Relaxed point defects in SrPb2S3 (C2/m)

Each is one defect in a periodic cell, named by the atoms that it adds and removes. Nearby atoms may have rearranged, and its site needn't be the most stable one. Unless it was free, the lattice is the bulk crystal's, which may come from another functional.

One S vacancy (Pb20S29Sr10), relaxed in r2SCAN+rVV10:
59
Lattice="-9.7525 0 6.905 0 12.6678 0 -8.5331 -19.0018 -6.904" pbc="T T T"
Pb -8.506 -12.668 -6.868
S -10.96 -16.847 -5.181
S -7.318 -14.801 -5.198
S -7.318 -10.535 -5.198
S -10.96 -8.489 -5.181
Pb -6.068 -8.29 -3.555
Pb -6.068 -4.378 -3.555
Pb -13.394 -16.904 -3.451
Pb -9.754 -14.785 -3.461
Pb -9.754 -10.551 -3.461
Pb -13.394 -8.431 -3.451
Pb -13.402 -12.668 -3.448
Pb -9.725 -6.334 -3.407
Pb -6.099 0 -3.416
S -11.979 -6.334 -1.878
S -4.857 -6.334 -1.76
S -15.87 -16.894 -1.692
S -12.201 -14.789 -1.713
S -15.843 -12.668 -1.704
S -12.201 -10.546 -1.713
S -15.87 -8.442 -1.692
S -8.541 -8.429 -1.719
S -8.541 -4.239 -1.719
S -4.873 -2.085 -1.712
S -8.507 0 -1.706
S -4.873 2.085 -1.712
Sr -14.634 -14.78 0.001
Sr -14.634 -10.556 0.001
Sr -10.982 -8.436 -0.014
Pb -7.349 -6.334 0.008
Sr -10.982 -4.232 -0.014
Sr -7.317 -2.122 -0.014
Pb -10.961 0 0.008
Pb -3.701 0 -0.014
Sr -7.317 2.122 -0.014
Sr -0.034 2.174 -0.026
Sr -3.679 4.219 -0.011
Sr -3.679 8.449 -0.011
Sr -0.034 10.493 -0.026
Pb -14.802 -6.334 0.253
S -13.421 -8.442 1.746
S -9.754 -6.334 1.696
S -13.421 -4.226 1.746
S -9.753 -2.126 1.715
S -13.407 0 1.709
S -6.111 0 1.709
S -9.753 2.126 1.715
S -6.093 4.214 1.721
S -2.46 6.334 1.705
S -6.093 8.454 1.721
Pb -12.135 -6.334 3.474
Pb -12.201 -2.095 3.463
Pb -8.513 0 3.469
Pb -12.201 2.095 3.463
Pb -8.512 4.204 3.454
Pb -8.512 8.464 3.454
S -10.933 0 5.238
S -10.983 4.211 5.186
S -10.983 8.457 5.186
